Relaxed surfaces of NbTi2Te6 (P-31m)

Miller indices refer to the conventional cell with roughly a = 6.4 Å, c = 6.6 Å. A slab's termination, or an adsorbate's site, needn't be the most stable one. Unless it was free, the lattice is the bulk crystal's, which may come from another functional.

A (0001) slab (2 Nb, 12 Te and 4 Ti atoms), relaxed in r2SCAN+rVV10:
18
Lattice="6.4993 0 0 -3.2497 5.6286 0 0 0 24.9606" pbc="T T F"
Te 4.304 0 7.376
Te 1.098 1.901 7.376
Te -2.152 3.727 7.376
Nb 0 0 9.135
Ti 3.25 1.876 9.123
Ti 0 3.752 9.123
Te 2.194 0 10.857
Te -1.097 1.9 10.857
Te 2.152 3.728 10.857
Te 4.305 0 14.103
Te 1.097 1.9 14.103
Te -2.152 3.728 14.103
Nb 0 0 15.826
Ti 3.25 1.876 15.838
Ti 0 3.752 15.838
Te 2.195 0 17.584
Te -1.098 1.901 17.584
Te 2.152 3.727 17.584
